Relaxed structures from a DFT study of one Y atom on free-standing monolayer 1H-MoSe2 with one Mo vacancy

They can include metastable forms and reference structures, such as a clean host or a free molecule. Learned potentials proposed many of the starting structures, and made any amorphous part.

A slab (Mo26Se54Y, net moment 1 μB), relaxed in r2SCAN+rVV10:
81
Lattice="14.8664 8.5831 0 -14.8664 8.5831 0 0 0 17" pbc="T T F"
Se -8.257 4.767 6.089
Se -4.943 4.752 6.094
Se -1.651 4.767 6.125
Se 1.648 4.767 6.125
Se 4.94 4.752 6.094
Se 8.254 4.767 6.089
Se -9.915 7.628 6.125
Se -6.605 7.62 6.071
Se -3.299 7.638 6.071
Se -0.002 7.634 6.089
Se 3.295 7.638 6.071
Se 6.602 7.62 6.071
Se 9.912 7.628 6.125
Se -8.282 10.487 6.094
Se -4.967 10.493 6.071
Se -1.645 10.511 6.094
Se 1.642 10.511 6.094
Se 4.964 10.492 6.071
Se 8.279 10.487 6.094
Se -3.305 13.355 6.125
Se 3.302 13.354 6.125
Se -3.259 1.881 6.181
Se 3.255 1.881 6.181
Se -0.002 13.406 6.181
Se -0.001 1.847 6.386
Se -13.268 7.659 6.385
Se 13.266 7.66 6.387
Mo -6.597 5.718 7.74
Mo 6.594 5.718 7.74
Mo -4.957 8.583 7.726
Mo -1.656 8.596 7.74
Mo 1.653 8.596 7.74
Mo 4.954 8.583 7.726
Mo -6.618 11.436 7.74
Mo 6.615 11.436 7.74
Mo -4.959 2.862 7.777
Mo 4.956 2.862 7.777
Mo -9.886 5.707 7.777
Mo 9.883 5.707 7.777
Mo -3.315 5.754 7.752
Mo -0.002 5.753 7.777
Mo 3.312 5.754 7.751
Mo -8.228 8.576 7.752
Mo 8.225 8.576 7.752
Mo -3.328 11.42 7.752
Mo -0.001 11.442 7.777
Mo 3.325 11.42 7.752
Mo -1.675 2.949 7.851
Mo 1.672 2.949 7.851
Mo -11.477 8.558 7.851
Mo 11.474 8.558 7.851
Mo -1.719 14.243 7.851
Mo 1.715 14.243 7.851
Se -8.226 4.749 9.409
Se 8.223 4.749 9.409
Se -4.96 4.785 9.413
Se 4.957 4.785 9.413
Se -6.578 7.621 9.398
Se 6.575 7.621 9.398
Se -3.314 7.661 9.398
Se -0.002 7.67 9.409
Se 3.31 7.661 9.398
Se -8.244 10.485 9.413
Se -4.98 10.468 9.398
Se -1.666 10.479 9.413
Se 1.663 10.479 9.413
Se 4.977 10.468 9.398
Se 8.241 10.485 9.413
Se -3.335 1.925 9.466
Se 3.332 1.925 9.466
Se -1.687 4.885 9.455
Se 1.684 4.885 9.455
Se -9.795 7.601 9.455
Se 9.792 7.6 9.455
Se -3.389 13.264 9.455
Se -0.001 13.318 9.466
Se 3.386 13.265 9.455
Se -0.001 2.253 9.68
Se -12.917 7.457 9.68
Se 12.914 7.457 9.681
Y -0.001 0 10.929

A slab (Mo26Se54Y, net moment 1 μB), relaxed in r2SCAN+rVV10:
81
Lattice="14.8664 8.5831 0 -14.8664 8.5831 0 0 0 17" pbc="T T F"
Se -0.001 2.135 6.78
Se -8.223 4.746 6.838
Se 8.221 4.746 6.838
Se -4.943 4.763 6.838
Se 4.941 4.763 6.839
Se -1.668 4.863 6.822
Se 1.665 4.863 6.822
Se -13.019 7.515 6.78
Se 13.018 7.517 6.781
Se -9.823 7.595 6.822
Se -6.584 7.616 6.834
Se 6.582 7.616 6.835
Se 9.821 7.595 6.823
Se -3.305 7.657 6.835
Se -0.001 7.673 6.839
Se 3.303 7.657 6.835
Se -8.271 10.48 6.838
Se -4.98 10.476 6.835
Se -1.655 10.505 6.838
Se 1.653 10.505 6.839
Se 4.978 10.475 6.836
Se 8.269 10.48 6.839
Se -3.379 13.291 6.823
Se 3.377 13.291 6.822
Se -3.281 1.894 6.87
Se 3.279 1.893 6.869
Se -0.001 13.379 6.871
Y 0 0 8.501
Mo -4.951 2.857 8.5
Mo 4.949 2.856 8.499
Mo -1.666 3.007 8.5
Mo 1.664 3.006 8.5
Mo -9.865 5.695 8.5
Mo -6.584 5.713 8.499
Mo 6.582 5.713 8.5
Mo 9.862 5.694 8.5
Mo -3.311 5.761 8.499
Mo -0.001 5.777 8.499
Mo 3.309 5.761 8.499
Mo -11.432 8.521 8.499
Mo 11.43 8.522 8.5
Mo -8.223 8.569 8.499
Mo -4.957 8.583 8.499
Mo -1.658 8.609 8.499
Mo 1.656 8.608 8.5
Mo 4.954 8.582 8.5
Mo 8.22 8.569 8.5
Mo -6.629 11.427 8.499
Mo -3.335 11.418 8.5
Mo 3.333 11.419 8.5
Mo 6.626 11.426 8.5
Mo -0.001 11.451 8.5
Mo -1.772 14.222 8.5
Mo 1.77 14.222 8.5
Se -3.281 1.894 10.13
Se 3.279 1.893 10.129
Se -0.001 13.379 10.129
Se -0.001 2.135 10.22
Se -8.223 4.747 10.161
Se 8.22 4.746 10.161
Se -4.943 4.764 10.161
Se 4.94 4.763 10.16
Se -1.668 4.863 10.177
Se 1.665 4.863 10.177
Se -13.018 7.515 10.22
Se 13.017 7.516 10.22
Se -9.823 7.595 10.177
Se -6.584 7.616 10.163
Se 6.582 7.616 10.164
Se 9.821 7.595 10.177
Se -3.306 7.657 10.163
Se -0.001 7.673 10.16
Se 3.304 7.657 10.165
Se -8.271 10.48 10.161
Se -4.98 10.475 10.163
Se -1.656 10.505 10.161
Se 1.653 10.505 10.161
Se 4.978 10.475 10.164
Se 8.269 10.48 10.161
Se -3.379 13.291 10.177
Se 3.377 13.291 10.177
